Relaxed surfaces of NaSbNi2Ge2Al2O12 (P-1)

Miller indices refer to the conventional cell with roughly a = 5.3 Å, b = 5.4 Å, c = 9.9 Å, alpha = 95.0°, beta = 94.9°, gamma = 120.3°. A slab's termination, or an adsorbate's site, needn't be the most stable one. Unless it was free, the lattice is the bulk crystal's, which may come from another functional.

A (001) slab (8 Al, 8 Ge, 4 Na, 8 Ni, 48 O and 4 Sb atoms), relaxed in r2SCAN+U:
80
Lattice="5.3536 0 0 -0.0417 9.2378 0 0 0 34.3495" pbc="T T F"
Na 3.937 6.923 8.164
O 2.45 0.414 8.811
O 2.424 4.213 8.805
O 1.803 6.922 8.847
O 4.6 2.309 8.877
O 5.038 5.12 8.876
O 5.032 8.75 8.851
Ge 3.995 3.822 9.349
Al 4.02 0.789 9.399
Al 1.305 5.355 9.416
Ge 1.3 8.492 9.366
O 4.027 0.739 11.215
O 3.979 3.856 11.198
O 1.33 5.353 11.221
O 1.281 8.481 11.195
O 1.4 2.446 11.341
O 4.047 7.069 11.313
Ni 2.206 0.854 12.298
Ni 4.96 2.305 12.289
Sb 2.239 3.886 12.298
Ni 4.859 5.466 12.287
Ni 2.257 6.921 12.29
Sb 4.883 8.509 12.29
O 0.415 0.709 13.248
O 3.075 5.337 13.246
O 3.138 2.417 13.379
O 0.492 3.917 13.399
O 0.426 7.036 13.365
O 3.142 8.528 13.392
Al 3.156 2.388 15.185
Ge 0.473 3.922 15.233
Al 0.451 7.005 15.175
Ge 3.124 8.54 15.23
O 2.557 0.842 15.717
O 4.793 2.629 15.726
O 2.107 3.667 15.739
O 5.213 5.461 15.719
O 2.088 7.248 15.716
O 4.757 8.282 15.734
Na 0.476 0.835 17.175
Na 3.133 5.455 17.175
O 3.75 0.829 18.631
O 1.502 2.623 18.611
O 4.169 3.661 18.624
O 1.052 5.448 18.632
O 4.163 7.245 18.616
O 1.479 8.279 18.634
Ge 3.136 2.368 19.116
Ge 0.443 6.987 19.12
Al 0.452 3.902 19.164
Al 3.116 8.523 19.174
O 3.117 2.373 20.95
O 0.471 3.872 20.971
O 0.426 7 20.957
O 3.141 8.492 20.984
O 0.534 0.953 21.103
O 3.194 5.581 21.101
Ni 4.103 0.824 22.062
Sb 1.369 2.404 22.051
Ni 4.003 3.984 22.06
Ni 1.403 5.436 22.052
Sb 4.038 7.018 22.06
Ni 1.31 8.607 22.06
O 2.209 3.844 23.008
O 4.874 8.459 23.036
O 2.279 0.937 23.129
O 4.935 5.551 23.134
O 4.983 2.433 23.151
O 2.286 7.047 23.154
Al 2.304 0.935 24.933
Ge 4.967 2.467 25
Al 4.942 5.501 24.951
Ge 2.267 7.036 24.983
O 3.925 1.17 25.473
O 1.185 2.076 25.545
O 4.363 3.98 25.473
O 1.159 5.876 25.539
O 3.888 6.777 25.498
O 1.764 8.606 25.503
Na 4.984 8.605 26.186

A (10-1) slab (8 Al, 8 Ge, 4 Na, 8 Ni, 48 O and 4 Sb atoms), relaxed in r2SCAN+U:
80
Lattice="5.3536 0 0 -1.8044 10.2587 0 0 0 32.6301" pbc="T T F"
O 2.897 1.728 7.768
O 1.39 4.054 8.068
Ni 3.101 5.015 8.424
O 0.353 1.167 8.566
Al 1.571 2.382 8.674
O -0.654 5.985 8.693
Ge 4.115 1.612 8.955
O 4.112 3.461 9.431
O 2.754 8.462 9.379
Na -0.51 9.289 9.612
Sb 0.389 4.749 9.658
O 2.143 5.634 10.091
O 3.314 0.843 10.28
O 1.324 3.112 10.445
Ge 2.227 7.474 10.612
O 0.539 7.663 11.053
Ni 3.089 3.987 11.195
O -0.42 5.017 11.495
O 0.309 0.17 11.867
Al 4.016 0.72 11.857
Al -0.5 6.755 12.094
O 3.202 7.287 12.065
O 4.022 2.455 12.397
Ni 0.461 3.471 12.569
O 1.177 10.064 12.913
O 2.22 4.318 12.967
Ge 1.333 0.195 13.253
O 0.119 6.769 13.724
O 1.343 1.957 13.792
Sb 3.086 3.019 14.108
Na 2.183 8.11 14.11
O -0.528 4.078 14.411
O -1.11 9.539 14.567
Ge -0.514 5.818 15.009
O 3.92 1.67 15.197
O 3.197 6.204 15.387
Ni 0.357 2.521 15.62
O 2.172 3.587 15.832
O 1.152 8.988 16.232
Al -0.49 9.562 16.19
Al 2.151 5.292 16.44
O 0.51 5.866 16.398
O 1.293 1.008 16.799
Ni 3.109 2.074 17.01
O 3.818 8.65 17.243
O -0.454 2.925 17.434
Ge 2.175 9.035 17.621
O 2.772 5.315 18.063
O 3.994 0.517 18.219
Sb 0.38 1.576 18.522
Na -0.521 6.744 18.52
O 2.123 2.638 18.838
O 1.542 8.085 18.906
Ge 2.133 4.4 19.377
O 1.245 0.277 19.663
O 0.485 4.789 19.717
Ni 3.005 1.124 20.061
O 4.798 2.14 20.233
Al 2.161 8.099 20.537
O 3.813 7.567 20.565
Al -0.55 3.875 20.773
O 3.157 4.425 20.763
O 2.081 9.837 21.135
Ni 0.377 0.608 21.435
O 1.122 7.19 21.577
Ge -0.566 7.38 22.018
O 2.142 1.483 22.185
O 0.152 3.752 22.35
O -0.482 9.219 22.539
Na 2.172 5.565 23.018
Sb 1.273 10.104 22.972
O 4.708 1.133 23.2
O -1.093 6.391 23.251
Ge 4.705 2.983 23.675
O 2.315 8.868 23.937
Al 1.895 2.213 23.956
O 3.112 3.428 24.064
Ni -1.439 9.839 24.206
O 2.076 0.541 24.562
O 0.569 2.867 24.862

A (1-22) slab (20 Al, 20 Ge, 10 Na, 20 Ni, 120 O and 10 Sb atoms), relaxed in r2SCAN+U with the first 74 atoms held:
200
Lattice="9.2378 0 0 -2.9886 21.4997 0 0 0 26.9775" pbc="T T F"
O 4.066 4.541 11.398
O 0.483 4.551 11.388
O -1.011 15.301 11.388
O 2.571 15.291 11.398
Ge 5.364 1.036 11.875
Al 8.447 0.989 11.896
O 3.809 7.341 11.888
O 0.69 7.378 11.911
O 7.016 7.513 11.903
Al 6.953 11.739 11.896
Ge 3.87 11.786 11.875
O -0.804 18.128 11.911
O 2.315 18.091 11.888
O 5.522 18.263 11.903
Ni 5.418 8.717 12.236
Ni 3.924 19.467 12.236
Sb -0.783 8.733 12.273
Ni 2.253 8.75 12.31
Sb -2.278 19.483 12.273
Ni 0.759 19.499 12.31
Al 0.718 5.728 12.65
O 0.655 9.953 12.643
O 6.981 10.088 12.635
Al -0.776 16.477 12.65
O -0.839 20.703 12.643
O 5.487 20.838 12.635
Ge 3.801 5.68 12.671
O 3.862 10.125 12.658
Ge 2.307 16.43 12.671
O 2.368 20.875 12.658
O 5.1 2.176 13.148
O 3.605 12.925 13.148
O 8.682 2.165 13.158
O 7.188 12.915 13.158
O 2.26 5.491 13.424
O 0.766 16.241 13.424
Na 6.886 3.918 13.489
Na 5.392 14.668 13.489
O 2.275 2.345 13.554
O 0.78 13.095 13.554
O -0.565 5.66 13.829
O 5.09 5.671 13.82
O -2.06 16.41 13.829
O 3.596 16.42 13.82
Al 3.816 2.108 14.328
Ge 0.733 2.155 14.307
O -0.822 8.46 14.32
O 5.297 8.497 14.343
O 2.385 8.632 14.335
Ge -0.761 12.905 14.307
Al 2.322 12.858 14.328
O -2.316 19.21 14.32
O 3.802 19.247 14.343
O 0.891 19.382 14.335
Ni 0.787 9.836 14.667
Sb 3.823 9.852 14.704
Ni 6.86 9.869 14.742
Ni -0.707 20.586 14.667
Sb 2.329 20.602 14.704
Ni 5.366 20.619 14.742
O 6.756 0.323 15.074
O 0.725 0.495 15.089
O 3.845 0.458 15.066
Ge -0.83 6.8 15.102
Al 5.325 6.847 15.081
O 5.262 11.073 15.074
O -0.769 11.245 15.089
O 2.35 11.208 15.066
Ge -2.324 17.55 15.102
Al 3.831 17.597 15.081
O 0.469 3.295 15.58
O 4.051 3.285 15.589
O -1.026 14.045 15.58
O 2.557 14.034 15.589
O -0.863 17.362 6.743
Sb 6.598 17.096 7.329
Ni 0.755 17.627 7.498
Ni 2.297 6.757 7.599
O 0.588 7.331 7.841
O 6.012 18.965 7.842
O 3.445 8.272 7.948
O 0.75 9.704 7.888
O 1.976 19.049 7.945
O -0.656 20.196 7.972
O 7.091 8.464 8.184
O -0.005 0.41 8.258
O 4.619 0.516 8.302
O 3.166 11.159 8.349
O 7.669 11.194 8.284
Ge -0.863 9.626 8.527
Al 2.358 9.622 8.54
Ge -2.296 20.356 8.499
Al 0.966 20.432 8.55
Na 6.917 1.581 8.738
Na 5.448 10.757 8.837
O 0.817 12.917 8.838
O 2.28 2.266 8.875
O -1.8 14.09 8.892
O 5.024 3.212 9.044
O 8.755 3.183 9.046
O 3.452 13.998 9.005
Ge 2.478 12.576 9.134
Al 0.622 1.806 9.222
Ge 3.926 1.874 9.174
Al -0.88 12.583 9.151
O -2.208 16.898 9.339
O 2.524 6.206 9.42
O 0.902 17.116 9.373
O 5.373 6.22 9.546
O 3.829 16.96 9.475
O 8.374 6.137 9.604
Ni 0.76 7.334 9.838
Sb 3.906 7.532 9.832
Ni 6.973 7.463 9.805
Sb 2.42 18.304 9.818
Ni -0.639 18.25 9.914
Ni 5.396 18.272 9.906
Ge 7.018 15.193 10.146
Al 3.811 15.269 10.14
Al 5.33 4.534 10.186
Ge 8.434 4.474 10.205
O 2.357 8.836 10.182
O 5.318 8.804 10.209
O -0.676 8.876 10.204
O 3.847 19.545 10.191
O -2.209 19.605 10.169
O 0.91 19.663 10.212
O 0.519 1.214 10.824
O 3.964 1.247 10.85
O 2.487 12.006 10.839
O -1.031 12.082 10.79
O 5.426 15.09 10.815
O 6.872 4.206 10.938
O 6.887 1.138 11.087
O 5.393 11.861 11.083
Na 2.183 2.941 11.415
Na 0.71 13.6 11.384
Na 2.33 4.985 15.594
Na 0.858 15.645 15.563
O 6.885 6.725 15.894
O 5.391 17.447 15.89
O 5.406 14.38 16.039
O 0.553 6.579 16.138
O -0.923 17.339 16.128
O 6.852 3.496 16.162
O 4.071 6.504 16.188
O 2.521 17.372 16.154
Al 8.467 3.317 16.837
Ge 5.26 3.392 16.832
O 0.683 9.75 16.796
O 3.716 9.71 16.773
O 6.96 9.782 16.768
Ge 3.844 14.112 16.772
Al 6.948 14.052 16.792
O -0.858 20.423 16.765
O 2.26 20.481 16.808
O 5.443 20.541 16.786
Ni 3.679 0.335 17.064
Ni 6.882 0.313 17.072
Sb -0.866 11.054 17.146
Ni 2.28 11.252 17.14
Sb 0.62 0.282 17.16
Ni 5.305 11.123 17.173
O 3.904 12.449 17.374
O 6.905 12.366 17.432
O 8.449 1.625 17.502
O 2.138 1.47 17.605
O 5.248 1.688 17.638
O 0.516 12.379 17.557
Ge 0.562 6.01 17.844
Al 3.92 6.003 17.827
Ge -0.886 16.712 17.804
Al 2.418 16.779 17.755
O -1.984 15.374 17.933
O 3.523 15.402 17.932
O -0.411 4.587 17.973
O 4.84 4.495 18.085
O 2.224 5.669 18.14
Na 6.83 7.828 18.141
O 0.76 16.32 18.102
Na 5.361 17.004 18.24
Al 0.682 8.964 18.437
Al -0.914 19.653 18.427
Ge 3.904 8.96 18.45
Ge 2.348 19.729 18.478
O -0.126 7.427 18.628
O 4.609 7.391 18.694
O -1.579 18.069 18.675
O 3.045 18.176 18.719
O 5.187 10.122 18.794
O -0.405 10.314 19.029
O 0.708 19.89 19.006
O -1.924 21.036 19.032
O 2.29 8.881 19.089
O 2.452 11.255 19.136
O 3.277 21.12 19.135
Ni 0.743 11.829 19.379
Ni 2.285 0.959 19.48
Sb 5.68 1.49 19.648
O 3.904 1.223 20.235

A (-111) slab (12 Al, 12 Ge, 6 Na, 12 Ni, 72 O and 6 Sb atoms), relaxed in r2SCAN+U with the first 42 atoms held:
120
Lattice="10.6561 0 0 0.9571 10.813 0 0 0 27.3934" pbc="T T F"
Na 0.962 8.82 11.601
Na 6.29 8.82 11.601
O 2.642 2.092 11.865
O 7.97 2.092 11.865
Al 3.638 6.354 12.141
Al 8.966 6.354 12.141
O 3.028 10.12 12.22
O 8.356 10.12 12.22
Ni 4.463 3.056 12.351
Ni 9.792 3.056 12.351
O 2.002 6.732 12.601
O 7.33 6.732 12.601
O 0.974 4.069 12.791
O 6.302 4.069 12.791
O 0.149 1.559 13.279
O 5.477 1.559 13.279
O 4.664 6.285 13.546
O 9.992 6.285 13.546
Ge 0.973 5.735 13.563
Ge 6.301 5.735 13.563
Sb 1.818 2.416 13.697
Sb 7.146 2.416 13.697
O 5.256 9.361 13.848
O 10.584 9.361 13.848
Ge 3.62 9.911 13.831
Ge 8.948 9.911 13.831
O 3.486 3.274 14.115
O 8.815 3.274 14.115
O 2.661 0.763 14.603
O 7.989 0.763 14.603
O 2.59 8.914 14.793
O 7.918 8.914 14.793
Ni 4.5 1.777 15.043
Ni 9.828 1.777 15.043
O 1.564 5.525 15.174
O 6.893 5.525 15.174
Al 0.954 9.292 15.252
Al 6.282 9.292 15.252
O 0.994 2.741 15.528
O 6.322 2.741 15.528
Na 3.63 6.826 15.792
Na 8.959 6.826 15.792
Na 2.82 1.584 7.738
O 5.273 4.261 7.755
O 10.646 4.293 7.755
O 10.426 0.369 8.076
O 4.862 0.472 8.136
Ni 6.93 5.021 8.316
Ni 1.601 5.088 8.342
O 9.585 8.792 8.389
O 4.234 8.852 8.416
O 3.223 6.171 8.73
O 8.535 6.153 8.716
Al 10.997 9.621 8.834
Al 5.661 9.65 8.891
O 2.728 3.572 9.043
O 8.042 3.582 9.096
Sb 4.37 4.577 9.399
Sb 9.688 4.554 9.386
Ge 3.228 7.837 9.391
Ge 8.55 7.82 9.369
O 1.623 8.549 9.39
O 6.948 8.561 9.363
Ge 0.144 1.147 9.591
Ge 5.495 1.173 9.622
O 7.097 0.611 9.715
O 1.826 0.727 9.702
O 0.692 5.325 10.094
O 6.025 5.349 10.08
O 10.569 2.733 10.323
O 5.234 2.754 10.345
O 5.36 10.745 10.53
O 10.675 10.748 10.482
Ni 1.771 3.79 10.846
Ni 7.119 3.818 10.86
O 9.295 7.612 10.948
O 3.987 7.617 10.959
Al 2.774 0.462 11.114
Al 8.09 0.46 11.098
O 3.602 4.729 11.322
O 8.948 4.727 11.343
O 0.016 0.106 16.05
O 5.362 0.103 16.071
Al 0.874 4.373 16.295
Al 6.189 4.371 16.279
O 5.934 8.029 16.434
O 11.282 8.034 16.445
Ni 1.844 1.015 16.534
Ni 7.192 1.043 16.548
O 4.56 4.901 16.863
O 9.901 4.898 16.911
O 3.729 2.079 17.048
O 9.051 2.1 17.07
O 3.895 10.297 17.314
O 9.228 10.32 17.299
O 7.137 4.106 17.692
O 1.866 4.221 17.679
Ge 3.468 3.66 17.772
Ge 8.82 3.686 17.803
Sb 4.594 0.255 17.994
Sb 9.932 0.279 18.007
O 2.972 7.084 18.031
O 8.297 7.097 18.003
Ge 1.371 7.826 18.024
Ge 6.692 7.809 18.003
O 0.922 1.251 18.297
O 6.236 1.26 18.35
Al 4.259 5.995 18.502
Al 9.579 6.025 18.56
O 1.385 9.492 18.677
O 6.697 9.474 18.664
O 5.687 6.794 18.978
O 10.992 6.854 19.004
Ni 2.99 10.624 19.077
Ni 8.32 10.558 19.051
O 4.101 4.361 19.257
O 9.194 4.464 19.317
O 8.973 0.539 19.638
O 3.69 0.572 19.639
Na 6.143 3.249 19.656

A (011) slab (12 Al, 12 Ge, 6 Na, 12 Ni, 72 O and 6 Sb atoms), relaxed in r2SCAN+U:
120
Lattice="10.6979 0 0 -3.4923 11.5143 0 0 0 26.1354" pbc="T T F"
O -0.264 1.442 7.541
O 5.085 1.442 7.541
O 3.932 4.583 7.493
O 9.281 4.583 7.493
Al 1.247 2.053 7.937
Al 6.596 2.053 7.937
Ni 2.311 5.398 8.056
Ni 7.66 5.398 8.056
O 2.441 0.923 8.26
O 7.79 0.923 8.26
O -0.192 9.13 8.435
O 5.157 9.13 8.435
O 1.288 3.686 8.466
O 6.637 3.686 8.466
O 0.624 6.267 8.556
O 5.973 6.267 8.556
Ge 4.019 1.239 8.896
Ge 9.368 1.239 8.896
Sb -0.439 4.68 9.122
Sb 4.91 4.68 9.122
Na -2.072 10.117 9.194
Na 3.277 10.117 9.194
Ge 0.475 7.948 9.406
Ge 5.824 7.948 9.406
O 4.009 2.816 9.805
O 9.358 2.816 9.805
O 3.192 5.464 9.86
O 8.541 5.464 9.86
O 2.159 8.134 9.892
O 7.508 8.134 9.892
O 4.638 0.05 9.961
O 9.987 0.05 9.961
Ni 2.205 3.739 10.51
Ni 7.554 3.739 10.51
Al 3.182 7.047 10.771
Al 8.531 7.047 10.771
O -0.495 7.513 10.827
O 4.854 7.513 10.827
O 0.397 4.53 10.855
O 5.746 4.53 10.855
O 1.427 2.045 11.305
O 6.776 2.045 11.305
O -1.147 10.589 11.432
O 4.202 10.589 11.432
Al 0.493 11.164 11.525
Al 5.842 11.164 11.525
Ni -0.385 2.896 11.717
Ni 4.964 2.896 11.717
O 2.533 6.632 12.339
O 7.882 6.632 12.339
O 1.522 10.028 12.336
O 6.871 10.028 12.336
O 3.131 3.808 12.392
O 8.48 3.808 12.392
O 3.95 1.19 12.488
O 9.299 1.19 12.488
Ge -2.184 10.296 12.783
Ge 3.164 10.296 12.783
Sb 2.227 2.083 13.068
Sb 7.576 2.083 13.068
Na 0.481 7.84 13.068
Na 5.83 7.84 13.068
Ge 3.147 5.383 13.352
Ge 8.496 5.383 13.352
O 0.505 2.975 13.648
O 5.854 2.975 13.648
O 1.323 0.357 13.743
O 6.672 0.357 13.743
O -0.56 5.651 13.799
O 4.789 5.651 13.799
O -1.571 9.048 13.796
O 3.778 9.048 13.796
Ni 4.84 1.269 14.419
Ni 10.189 1.269 14.419
Al 0.469 4.515 14.61
Al 5.818 4.515 14.61
O 2.109 5.09 14.703
O 7.458 5.09 14.703
O 3.028 2.12 14.831
O 8.377 2.12 14.831
O 1.457 8.167 15.308
O 6.806 8.167 15.308
O 0.566 11.149 15.281
O 5.915 11.149 15.281
Al -2.219 8.632 15.364
Al 3.13 8.632 15.364
Ni 2.249 0.426 15.625
Ni 7.598 0.426 15.625
O -0.183 4.115 16.174
O 5.166 4.115 16.174
O -1.197 7.545 16.243
O 4.152 7.545 16.243
O 0.445 1.349 16.33
O 5.794 1.349 16.33
O -2.23 10.216 16.275
O 3.119 10.216 16.275
Ge 0.488 7.731 16.73
Ge 5.836 7.731 16.73
Na 3.034 5.563 16.941
Na 8.383 5.563 16.941
Sb 1.401 11 17.013
Sb 6.75 11 17.013
Ge 0.436 2.926 17.24
Ge 5.785 2.926 17.24
O 0.338 9.412 17.58
O 5.687 9.412 17.58
O 3.167 0.48 17.669
O 8.516 0.48 17.669
O 1.154 6.549 17.701
O 6.503 6.549 17.701
O 2.013 3.242 17.875
O 7.362 3.242 17.875
Ni -1.349 10.281 18.079
Ni 4 10.281 18.079
Al 3.207 2.112 18.198
Al 8.556 2.112 18.198
O -0.631 2.723 18.594
O 4.718 2.723 18.594
O -2.97 11.096 18.642
O 2.379 11.096 18.642

A (1-11) slab (12 Al, 12 Ge, 6 Na, 12 Ni, 72 O and 6 Sb atoms), relaxed in r2SCAN+U with the first 42 atoms held:
120
Lattice="10.6561 0 0 -4.3616 10.8101 0 0 0 27.3968" pbc="T T F"
Na 0.005 1.991 11.602
Na 5.333 1.991 11.602
O -1.685 8.733 11.845
O 3.643 8.733 11.845
O 3.267 0.69 12.22
O 8.595 0.69 12.22
Ge 2.663 4.409 12.164
Ge 7.991 4.409 12.164
Ni 1.804 7.752 12.353
Ni 7.132 7.752 12.353
O -1.029 4.075 12.601
O 4.299 4.075 12.601
O -0.018 6.767 12.794
O 5.31 6.767 12.794
O 0.827 9.257 13.297
O 6.155 9.257 13.297
O 1.633 4.525 13.545
O 6.961 4.525 13.545
Al -0.003 5.12 13.541
Al 5.325 5.12 13.541
Sb -0.842 8.392 13.698
Sb 4.486 8.392 13.698
Al 2.681 0.853 13.855
Al 8.009 0.853 13.855
O 1.045 1.448 13.852
O 6.373 1.448 13.852
O -2.511 7.526 14.099
O 2.817 7.526 14.099
O -1.666 10.017 14.603
O 3.662 10.017 14.603
O 3.707 1.898 14.796
O 9.035 1.898 14.796
Ni -3.488 9.032 15.044
Ni 1.84 9.032 15.044
Ge 0.016 1.564 15.233
Ge 5.344 1.564 15.233
O -0.589 5.283 15.176
O 4.739 5.283 15.176
O 0.002 8.05 15.552
O 5.33 8.05 15.552
Na 2.673 3.982 15.795
Na 8.002 3.982 15.795
Na -1.808 9.191 7.742
O 0.923 6.601 7.765
O 6.306 6.6 7.767
O -3.89 10.355 8.136
O 1.203 10.46 8.085
Ni 4.654 5.802 8.331
O 2.047 1.945 8.437
O 7.345 1.991 8.409
Ni -0.67 5.745 8.355
O 3.034 4.696 8.739
Ge 5.908 1.194 8.79
O 8.379 4.678 8.774
Ge 0.619 1.142 8.861
O -1.775 7.267 9.084
O 3.571 7.255 9.135
O -0.662 2.195 9.36
O 4.654 2.235 9.383
Al 3.05 3.049 9.373
Al 8.382 3.017 9.378
Sb 7.233 6.244 9.393
Sb 1.912 6.282 9.371
Al 6.151 9.548 9.612
Al 0.874 9.596 9.61
O -0.804 10.114 9.686
O 4.576 10.217 9.699
O 0.282 5.449 10.082
O 5.598 5.422 10.073
O 1.068 8.027 10.354
O 6.406 8.001 10.365
O 6.299 0.019 10.513
O 0.952 0.022 10.552
Ni -0.758 6.996 10.845
Ni 4.549 6.968 10.86
O 2.279 3.187 10.971
O 7.617 3.179 10.977
Ge -1.746 10.372 11.092
Ge 3.596 10.376 11.077
O 2.694 6.057 11.378
O 8.034 6.057 11.362
O 0.95 10.726 16.019
O 6.266 10.726 16.035
Ge 0.049 6.408 16.32
Ge 5.391 6.411 16.305
O 0.389 2.794 16.42
O 5.727 2.786 16.426
Ni -0.905 9.815 16.537
Ni 4.403 9.788 16.551
O 7.054 5.951 16.845
O 1.707 5.955 16.883
O -2.761 8.782 17.031
O 2.577 8.756 17.043
O 7.724 0.524 17.314
O 2.408 0.551 17.324
O -0.931 6.566 17.697
O 4.448 6.669 17.711
Al -2.506 7.235 17.784
Al 2.771 7.187 17.787
Al 4.957 2.924 18.023
Al -0.376 2.956 18.019
O 3.352 3.738 18.014
O 8.668 3.779 18.036
Sb -3.588 10.539 18.004
Sb 1.733 10.501 18.025
O 0.073 9.528 18.262
O 5.419 9.517 18.313
Ge 7.387 4.831 18.536
O -0.373 1.295 18.623
Ge 2.098 4.779 18.607
O 4.972 1.277 18.658
Ni 8.676 0.228 19.042
O 0.661 3.982 18.988
O 5.96 4.028 18.959
Ni 3.352 0.171 19.065
O 2.441 6.323 19.312
O 7.535 6.428 19.261
O -2.661 10.184 19.63
O 2.722 10.183 19.632
Na 5.453 7.592 19.655

A (121) slab (16 Al, 16 Ge, 8 Na, 16 Ni, 96 O and 8 Sb atoms), relaxed in r2SCAN+U with the first 84 atoms held:
160
Lattice="11.6568 0 0 -5.126 12.5787 0 0 0 30.0754" pbc="T T F"
O 3.405 4.926 11.665
O 7.573 6.252 11.722
O 2.097 2.367 11.767
O 6.265 3.693 11.823
O -0.205 8.262 11.881
Ni 1.685 9.258 12.024
Al 3.775 6.569 12.119
O -1.388 5.513 12.428
O 3.447 10.209 12.35
O -4.455 11.708 12.406
Ge -1.736 9.077 12.482
Na 2.99 0.131 12.568
Sb 0.427 6.42 12.568
O 5.309 1.133 12.729
Ge 2.591 3.764 12.653
O 2.243 7.328 12.708
O 9.065 2.632 12.785
Al 8.737 6.271 13.017
Ni -0.831 3.583 13.111
O 1.059 4.579 13.255
O 6.246 9.148 13.312
O 4.939 6.589 13.413
O -1.243 10.474 13.368
O -2.55 7.915 13.47
O 2.637 12.484 13.527
Ni 9.653 0.901 13.671
Al 6.616 10.792 13.765
O -0.242 1.852 13.997
Ge 6.232 0.721 14.129
O 3.513 3.351 14.053
O 1.454 9.735 14.074
Na 5.832 4.353 14.214
Sb 3.269 10.643 14.214
Ge 5.432 7.986 14.3
O 8.151 5.355 14.376
O 0.249 6.854 14.432
O 5.084 11.55 14.354
Al -0.079 10.493 14.663
Ni 2.011 7.805 14.758
O 3.901 8.801 14.901
O 2.557 0.792 14.959
O 6.725 2.117 15.015
O -3.876 10.811 15.06
O 0.291 12.137 15.116
O -1.053 4.128 15.174
Ni 0.838 5.123 15.318
Al 2.927 2.435 15.412
O 2.599 6.074 15.644
O 9.421 1.378 15.721
O 6.354 7.573 15.7
Ge 9.073 4.943 15.776
Sb -0.42 2.286 15.861
Na -2.984 8.575 15.861
Ge -3.383 12.208 15.946
O 1.395 3.193 16.001
O -0.664 9.577 16.022
O 3.091 11.076 16.078
Al 7.889 2.137 16.31
Ni 4.852 12.027 16.404
O 0.212 0.444 16.548
O 5.398 5.014 16.606
O 4.091 2.455 16.707
O -2.091 6.339 16.662
O 8.259 3.78 16.763
O 1.789 8.35 16.821
Ni 3.679 9.345 16.965
Al 5.768 6.657 17.059
O 5.441 10.296 17.291
O -2.461 11.795 17.346
O 0.606 5.6 17.368
Ge 0.258 9.165 17.422
Na 4.984 0.218 17.508
Sb 2.421 6.508 17.508
Ge 4.584 3.851 17.593
O 4.236 7.415 17.648
O 7.303 1.22 17.669
O -0.599 2.72 17.725
Al -0.926 6.359 17.957
Ni 1.163 3.67 18.051
O 3.053 4.666 18.195
O -3.417 9.236 18.253
O 0.751 10.561 18.309
O 6.932 6.677 18.354
O -0.557 8.002 18.41
O 2.986 10.387 7.595
O 1.011 12.399 8.31
O -0.168 9.622 8.509
O 2.889 6.452 8.61
O 4.78 8.811 8.656
Sb 1.545 10.427 8.843
Ni 7.838 0.671 8.901
Al 4.388 10.487 8.875
O 9.408 1.649 9.093
O 1.633 3.542 9.197
Ni 1.52 5.343 9.167
Na 4.11 4.219 9.332
O -1.787 11.883 9.308
O 6.112 5.19 9.382
Ge 3.573 7.812 9.383
Ge 4.842 0.11 9.506
O 3.099 11.473 9.749
Al -1.207 10.277 9.789
O 5.784 10.949 9.852
O 2.184 8.925 9.998
O 0.656 0.795 10.062
O 4.85 1.728 10.066
Al 1.021 2.45 10.371
O 8.687 4.109 10.35
Ni -1.22 4.953 10.533
O 0.381 11.17 10.522
Ge 7.029 4.891 10.743
O 0.465 5.889 10.687
O 7.453 1.274 10.84
Na 6.491 8.418 10.784
Sb 9.267 2.259 10.888
O 4.405 7.499 10.866
O -2.331 9.54 10.901
Ge 6.328 12.193 10.941
O -0.569 3.133 11.043
Al 5.946 2.071 11.408
Ni 3.001 12.025 11.574
O 9.933 0.391 11.651
O 4.572 12.537 18.424
Ni -0.152 0.903 18.501
Al -3.098 10.857 18.668
O 3.417 9.795 19.033
Ge 8.177 0.736 19.134
O 5.179 3.388 19.174
O -1.557 5.429 19.209
Sb 5.238 10.669 19.187
O -4.605 11.654 19.236
Na 8.014 4.51 19.291
Ge 7.476 8.038 19.332
O 2.383 7.04 19.388
Ni 4.069 7.975 19.542
O 2.467 1.759 19.553
O 5.818 8.819 19.725
Al 1.827 10.478 19.705
O -2.002 11.2 20.009
O 2.193 12.134 20.014
O 0.665 4.004 20.078
O 8.721 1.979 20.223
O -0.251 1.455 20.327
Al 4.056 2.651 20.287
Ge 3.132 0.239 20.569
Ge -0.725 5.116 20.693
O 8.393 7.738 20.693
Na -1.262 8.71 20.744
O 4.635 1.045 20.767
Ni 1.328 7.585 20.908
O 1.215 9.386 20.878
O 5.097 11.279 20.982
Al 10.118 2.441 21.201
Sb 1.304 2.501 21.232
Ni -4.989 12.257 21.174
O 9.725 4.117 21.419
O -0.041 6.477 21.465
O 3.016 3.306 21.567
O 1.837 0.529 21.765
O -0.138 2.542 22.48
